Relaxed structures from a DFT study of an O vacancy near the interface of amorphous Al2O3 on amorphous InGaZnO4

They can include metastable forms and reference structures, such as a clean host or a free molecule. Learned potentials proposed many of the starting structures, and made any amorphous part.

A periodic cell (Al104Ga40In40O315Zn40), relaxed in HSE06:
539
Lattice="11 11 0 -11 11 0 0 0 25.6374" pbc="T T T"
O -3.416 9.465 0.239
O 7.589 9.458 0.221
O 0.274 9.901 0.234
O 0.277 20.906 0.233
Ga -2.682 3.769 0.298
Ga -2.688 14.758 0.323
In 2.597 3.959 0.492
Zn 6.959 11.251 0.55
In 2.588 14.923 0.51
O -5.292 7.184 0.637
Zn -4.1 11.23 0.635
Zn 3.55 11.574 0.59
O 5.682 7.227 0.694
Zn -7.452 11.553 0.672
O -2.031 5.34 1.089
In -0.055 6.134 1.144
In -7.416 7.503 1.051
In 3.544 7.5 1.096
O 1.38 7.713 1.121
In -1.579 9.075 1.059
Ga -5.305 16.323 1.086
O -2.012 16.323 1.115
Ga 5.693 16.301 1.06
O 1.4 18.698 1.108
In -1.579 20.064 1.052
O -5.145 14.232 1.181
O 5.85 14.223 1.154
In -0.033 17.117 1.167
O 3.842 5.4 1.314
O 3.841 16.383 1.273
O 3.358 9.804 1.45
O -1.887 2.69 1.585
Zn 0.025 2.897 1.621
O -7.635 9.806 1.569
O -7.933 13.219 1.634
O -1.912 13.664 1.612
Zn -0.005 13.846 1.635
O 0.425 0.966 1.725
O 0.422 11.922 1.749
O 3.074 13.164 1.655
Zn -9.51 9.626 1.811
Zn 1.49 9.648 1.829
O 0.928 4.502 2.204
O 5.857 11.305 2.203
O 0.94 15.428 2.188
O -5.164 11.296 2.319
O -1.314 7.522 2.522
O -2.115 10.52 2.54
O 8.872 10.551 2.492
Ga 5.862 13.105 2.544
O -1.309 18.529 2.521
Ga -5.153 13.116 2.577
O -4.624 5.537 2.85
O -4.638 16.605 2.881
Zn -2.553 5.797 2.959
Zn -2.55 16.818 2.972
O -6.704 7.688 3.055
Ga 10.436 11.278 3.092
O 4.189 7.806 3.172
In 4.478 9.961 3.186
Ga -0.549 11.243 3.15
In -6.699 9.869 3.448
Ga -8.121 13.026 3.437
Zn -2.109 2.845 3.496
O 0.52 9.694 3.55
Ga 2.883 12.9 3.455
Zn -2.117 13.838 3.525
O 0.463 20.705 3.491
O 1.142 6.773 3.733
O 1.095 17.672 3.688
O -3.806 13.04 3.826
O 7.218 13.003 3.775
O 4.636 13.581 3.873
O -6.373 13.684 3.877
Ga -0.203 18.953 3.943
Ga 1.428 4.928 3.969
Ga -0.235 7.971 3.954
Zn 5.014 15.622 3.97
Zn -6.011 15.7 4.017
Ga 1.397 15.819 3.956
In -3.591 10.898 4.135
O 3.016 11.171 4.105
O -8.063 11.343 4.11
In 7.496 10.904 4.15
O -1.698 4.525 4.271
In -4.992 7.301 4.266
In 6.017 7.343 4.304
O 6.113 9.397 4.281
O -1.694 15.532 4.27
Zn 2.903 18.088 4.261
O 1.716 3.047 4.376
O -4.938 9.359 4.368
O 1.709 13.929 4.376
O -0.836 1.45 4.484
Zn 2.847 7.304 4.487
O -0.852 12.443 4.504
O 3.239 5.28 4.625
O 3.239 16.143 4.55
O -3.115 6.861 4.976
Zn -9.34 10.166 5.034
O -3.076 17.902 4.987
O -7.992 8.806 5.119
Zn 1.879 9.855 5.089
O -2.244 10.066 5.523
O 8.826 10.066 5.529
Ga -5.299 13.397 5.514
Ga 5.701 13.355 5.513
O 6.18 15.15 5.508
O -4.824 15.198 5.54
Zn 0.134 2.989 5.646
O -0.415 8.069 5.741
Zn 0.147 13.923 5.67
O -0.324 19.084 5.736
O 0.85 4.914 5.866
O -4.46 11.847 5.922
O 6.611 11.849 5.923
O 0.881 15.866 5.855
In -2.773 4.968 5.956
In -2.759 16.005 5.953
O -5.933 6.811 6.115
O 5.142 6.891 6.159
In 2.787 4.037 6.375
In 2.806 14.984 6.356
In -2.382 8.203 6.543
In -1.166 11.496 6.506
In 9.83 11.547 6.518
O -6.867 13.316 6.586
O 4.139 13.272 6.573
In -2.291 19.211 6.574
Zn 0.224 6.504 6.744
O 0.899 10.65 6.675
O -10.13 10.724 6.728
Zn 0.313 17.503 6.704
In 3.72 8.285 6.792
In -7.103 8.281 6.933
O -1.266 2.609 7.03
Zn -8.263 11.938 7.123
Zn 2.716 11.898 7.099
O -1.237 13.558 7.053
O 1.484 2.541 7.183
O 4.157 10.37 7.213
O 1.5 13.505 7.188
O -6.838 10.378 7.297
Zn -5.375 5.378 7.394
O -1.664 6.284 7.369
Zn -5.362 16.409 7.396
O -1.573 17.28 7.357
In 6.391 10.784 7.646
O 1.759 18.67 7.606
O 1.617 7.622 7.678
In -4.618 10.81 7.667
O -3.594 4.401 7.787
O -3.961 8.792 7.792
O 7.125 8.808 7.802
O -3.549 15.424 7.788
Ga 0.802 9.283 7.945
Ga 0.848 20.284 7.913
O 3.998 4.49 7.999
O 3.994 15.452 7.985
O -2.552 11.404 8.144
O 8.457 11.414 8.148
In -2.896 13.54 8.501
In 8.085 13.536 8.511
O 6.084 12.847 8.646
Ga -6.577 13.714 8.554
Ga 4.415 13.679 8.553
O -0.841 20.038 8.634
O -0.88 9.067 8.688
O -4.908 12.883 8.651
In 0.236 3.021 8.81
In 0.257 13.984 8.819
O 4.177 8.28 8.89
Zn -2.484 5.497 9.023
O -6.789 8.312 9.03
Zn -2.41 16.49 9.011
Ga 3.886 10.168 9.105
O 3.347 12.125 9.088
O -7.657 12.159 9.11
Ga -7.102 10.21 9.187
O -5.08 6.091 9.284
O 5.932 6.083 9.299
O 1.992 9.74 9.344
O -9.009 9.755 9.35
O -0.025 1.08 9.521
O -0.001 12.045 9.528
O -1.576 3.778 9.639
Zn 2.259 7.551 9.57
In -4.697 8.125 9.645
In 6.262 8.114 9.574
O -1.545 14.766 9.638
Zn 2.27 18.575 9.577
O 5.688 10.324 9.738
O -5.288 10.37 9.784
O 1.65 3.9 10.022
In -1.621 10.908 9.988
In 9.379 10.912 9.985
O 1.668 14.885 10.017
Zn -9.325 11.504 10.133
Ga -1.003 18.89 10.138
O -2.684 7.052 10.236
Ga -1.019 7.898 10.179
Zn 1.704 11.477 10.151
O -2.653 18.034 10.212
Ga 4.706 5.281 10.39
O 0.475 6.916 10.441
O -6.492 14.426 10.372
O 4.515 14.416 10.365
Ga 4.712 16.274 10.388
O 0.5 17.914 10.394
Zn 6.139 12.177 10.538
Zn -4.848 12.226 10.552
O -2.896 12.485 10.588
O 8.089 12.474 10.592
O 3.238 6.43 10.769
O 3.231 17.415 10.771
Ga 2.857 3.023 11.184
Ga 2.869 14.016 11.19
O -1.264 9.366 11.337
O -1.24 20.359 11.3
In 1.173 5.316 11.625
In 1.193 16.314 11.606
In -1.821 2.829 11.744
O -8.828 12.416 11.711
O 2.182 12.412 11.718
In -1.81 13.836 11.742
O 3.376 9.343 11.868
O -7.611 9.355 11.863
O -5.553 5.92 12.044
O 5.445 5.918 12.047
Zn -3.455 6.267 11.99
Ga -6.772 7.509 11.992
Ga 4.229 7.507 12.002
O -5.103 8.473 11.964
O 5.888 8.475 11.961
Zn -3.455 17.267 11.953
O -5.732 12.206 12.238
O 5.266 12.186 12.227
O -0.073 3.688 12.273
O -0.058 14.688 12.263
O -2.89 4.508 12.407
Zn -6 10.322 12.416
Zn 4.979 10.308 12.43
O -2.886 15.511 12.399
O 2.837 4.261 12.512
O 2.849 15.256 12.513
O -0.865 1.078 12.793
O -0.867 12.085 12.803
Ga 0.955 1.265 13.07
Ga -1.208 8.931 13.134
Ga 0.955 12.264 13.071
Ga -1.204 19.925 13.101
O -2.701 7.744 13.236
O -2.7 18.746 13.208
Ga -8.708 9.109 13.347
Ga 2.282 9.095 13.35
O 0.549 19.273 13.432
Zn 4.348 4.89 13.45
O 3.266 7.338 13.533
O 0.541 8.268 13.453
Zn 4.355 15.886 13.453
O 3.271 18.352 13.528
O 0.593 5.603 13.672
Ga -5.06 13.029 13.698
Ga 5.944 13.014 13.684
O 0.608 16.604 13.651
Ga -4.313 8.429 13.776
Ga 6.687 8.423 13.76
O -3.209 13.179 13.786
O 7.794 13.17 13.775
O -9.455 10.749 13.931
O 1.544 10.744 13.925
O -5.126 14.83 14.031
O 5.873 14.814 14.026
Al 0.061 14.991 14.047
Al -3.25 4.045 14.069
Al 0.052 3.987 14.058
O -4.753 10.178 14.084
O 6.251 10.172 14.081
Al -3.244 15.053 14.063
O 1.015 2.535 14.347
O 1.02 13.538 14.344
O -1.509 9.93 14.624
O 9.49 9.927 14.591
Al 0.65 6.972 14.678
Al 0.66 17.974 14.656
In -1.693 12.059 14.798
In 9.312 12.057 14.791
O -1.549 14.816 14.848
O -1.559 3.807 14.854
O -3.531 5.568 15.049
O -3.523 16.569 15.049
O -7.888 9.224 15.126
O 3.118 9.223 15.121
O -5.253 7.602 15.234
O 5.754 7.595 15.228
Al -7.349 7.502 15.339
Al 3.651 7.499 15.341
O 4.135 5.691 15.364
O -5.683 12.444 15.381
O 5.326 12.438 15.373
O 4.137 16.693 15.36
O -0.794 7.23 15.636
O -0.791 18.228 15.604
Al -9.049 10.434 15.673
Al 1.958 10.435 15.664
Al -4.815 10.927 15.681
Al 6.194 10.921 15.677
Al -5.164 5.687 15.84
O 1.982 6.768 15.768
O 3.086 14.404 15.849
Al -5.162 16.679 15.832
O 1.983 17.768 15.758
O 3.081 3.401 15.854
Al -1.163 19.963 16.045
Al 1.412 2.524 16.097
O 0.675 4.262 16.133
Al 2.46 5.045 16.106
Al -2.363 6.487 16.067
Al -1.161 8.967 16.087
Al 1.416 13.527 16.093
O 0.679 15.266 16.128
Al 2.461 16.047 16.105
Al -2.351 17.483 16.059
O -3.178 11.319 16.227
O 7.833 11.31 16.223
O -8.754 11.998 16.326
O 2.25 11.999 16.318
O -2.809 8.242 16.376
O 8.202 8.237 16.375
O 0.481 9.658 16.381
Al -6.395 13.756 16.424
Al 4.612 13.756 16.41
O 0.463 20.661 16.387
O -0.467 1.869 16.462
O -0.463 12.874 16.464
Al -1.167 3.57 16.672
Al -1.162 14.578 16.667
O -5.465 9.749 16.806
O 5.543 9.743 16.801
O -5.243 15.093 16.786
O 5.759 15.096 16.783
Al -4.486 8.215 16.939
Al 6.521 8.207 16.934
O -2.067 5.138 17.205
O -2.913 13.81 17.249
O -2.061 16.143 17.205
O -7.033 7.662 17.303
O 3.969 7.662 17.3
O 8.084 13.802 17.25
O -4.339 6.387 17.37
O -4.337 17.381 17.37
Al -3.708 4.314 17.628
Al -3.707 15.322 17.627
O -8.274 10.16 17.705
O 2.739 10.164 17.702
Al 4.2 9.308 17.848
Al 7.91 12.146 17.777
Al -3.098 12.156 17.779
O 2.533 5.212 17.875
Al -6.81 9.31 17.85
O -6.7 12.93 17.939
O 4.309 12.929 17.925
O 2.531 16.213 17.874
O 1.541 2.576 18.076
Al 0.996 9.582 18.088
Al 2.645 12.057 18.145
O 1.545 13.577 18.07
Al 0.981 20.581 18.098
Al -8.363 12.053 18.156
Al 2.738 6.878 18.338
Al 2.736 17.878 18.341
O -0.677 3.511 18.506
O -0.81 9.09 18.549
O -0.674 14.513 18.503
Al 1.151 4.308 18.628
O 1.38 7.95 18.575
O 6.496 11.531 18.648
Al -0.108 12.789 18.638
Al 1.148 15.308 18.628
O 1.378 18.947 18.574
O -0.801 20.093 18.589
Al -0.107 1.791 18.655
O -4.266 8.492 18.72
O 6.734 8.487 18.718
O -4.509 11.539 18.654
O -10.129 11.205 18.844
O 0.871 11.202 18.833
O -1.67 11.809 18.75
O 9.332 11.813 18.76
O 0.119 5.75 18.891
O 0.118 16.751 18.895
Al -3.793 6.781 19.149
Al -1.539 5.051 19.209
Al -1.538 16.049 19.216
Al -3.792 17.779 19.151
O -3.532 4.745 19.335
O -2.055 6.835 19.33
Al -0.302 7.438 19.275
O -3.532 15.742 19.338
O -2.056 17.831 19.339
Al -0.304 18.438 19.285
Al -5.878 12.511 19.479
Al 5.129 12.512 19.466
O -6.449 9.351 19.634
O 4.554 9.35 19.634
Al -1.517 10.298 19.646
Al 9.489 10.306 19.664
Al -4.619 9.97 19.791
Al 6.385 9.966 19.79
O 3.471 6.744 19.946
O -7.658 11.886 19.895
O 3.347 11.893 19.88
O 3.465 17.745 19.951
O 1.879 4.25 20.342
O 1.865 15.253 20.346
O -5.046 6.39 20.353
O 5.959 6.391 20.363
O 0.448 12.915 20.443
O 5.994 13.807 20.447
O 0.455 1.919 20.458
O -3.004 10.169 20.501
O 7.997 10.166 20.504
O -5.013 13.807 20.464
Al -6.15 7.767 20.738
Al 4.851 7.768 20.741
Al -10.027 11.203 20.728
Al 0.967 11.198 20.712
Al -4.84 15.627 20.796
Al 6.156 15.627 20.787
O -1.223 4.713 20.939
O -8.938 9.76 20.857
O 2.07 9.762 20.852
Al -7.246 10.467 20.946
Al 3.756 10.478 20.93
O -5.426 11.357 20.884
O 5.575 11.36 20.877
O -1.225 15.708 20.947
O 0.109 7.481 21.002
O 0.109 18.476 21.011
Al 2.953 5.48 21.052
O -0.558 10.363 21.077
Al 2.947 16.477 21.054
O -0.561 21.384 21.099
Al 1.309 3.009 21.473
O -4.799 8.788 21.456
O 6.2 8.79 21.459
Al 1.289 14.006 21.469
O 4.379 4.582 21.646
O 4.373 15.575 21.633
Al 0.062 5.786 21.8
Al 1.666 8.174 21.771
Al -4.398 12.669 21.822
Al 6.605 12.672 21.81
Al 0.059 16.783 21.811
Al 1.664 19.172 21.773
O 3.618 8.231 22.012
O -7.382 8.252 22.003
O 1.827 6.284 22.146
Al -3.409 9.623 22.128
Al 7.596 9.619 22.13
O 8.272 13.353 22.244
O 1.828 17.282 22.156
O -3.806 4.863 22.298
O -2.733 13.351 22.259
O -3.808 15.857 22.314
Al -2.121 4.213 22.385
Al -2.119 15.206 22.399
O -9.998 11.47 22.541
O 0.984 11.474 22.52
O -8.305 13.463 22.508
O 2.686 13.459 22.489
O 0.446 3.984 22.632
O 0.433 14.972 22.645
O 3.857 10.935 22.735
O -7.134 10.936 22.753
Al -0.395 10.241 22.864
Al -6.851 14.373 22.918
Al 4.138 14.369 22.907
Al -0.389 21.241 22.878
O -1.944 9.081 22.984
O 9.057 9.076 22.992
O -4.008 11.108 23.003
O 6.989 11.106 22.993
O -1.21 5.945 23.078
O -5.387 13.402 23.132
O 5.619 13.424 23.108
O -1.218 16.942 23.085
O 0.764 8.86 23.271
Al -8.529 11.857 23.305
Al 2.457 11.854 23.279
O 0.765 19.855 23.275
O 5.045 6.45 23.643
O -5.96 6.456 23.597
Al -6.843 7.922 23.627
Al 4.143 7.904 23.642
Al -4.415 5.766 23.703
Al -5.649 10.84 23.721
Al 5.345 10.823 23.694
Al -4.409 16.759 23.722
Al -1.714 7.467 23.752
Al -1.719 18.464 23.766
Al -2.295 12.731 23.874
Al 8.726 12.743 23.856
O -1.675 3.553 24.196
O -3.41 7.167 24.186
O -5.625 9.136 24.244
O 5.36 9.13 24.242
O -1.009 11.528 24.182
O 9.997 11.533 24.182
O -1.683 14.545 24.215
O -3.414 18.164 24.21
Al 0.115 3.925 24.322
Al 0.107 14.911 24.338
O -6.927 14.489 24.686
O 4.053 14.464 24.677
O 2.821 8.016 24.764
O 2.838 19.051 24.756
O 2.126 11.531 24.931
Al 1.045 8.392 25.006
O -8.85 11.532 24.962
Al -5.279 13.652 25.026
Al 5.724 13.658 24.993
Al 1.047 19.387 25.006
O -4.3 4.609 25.087
O -4.293 15.629 25.124
O 1.006 5.123 25.227
O -0.732 7.661 25.22
Al -4.433 8.22 25.19
Al 6.546 8.218 25.2
O -5.807 11.817 25.211
O 5.201 11.825 25.163
O -3.498 12.96 25.178
O 7.516 12.963 25.156
O 1.004 16.107 25.236
O -0.725 18.655 25.226
O 0.583 2.565 25.329
O 0.571 13.549 25.349
Al 0.446 0.739 25.496
Al 0.432 11.724 25.497
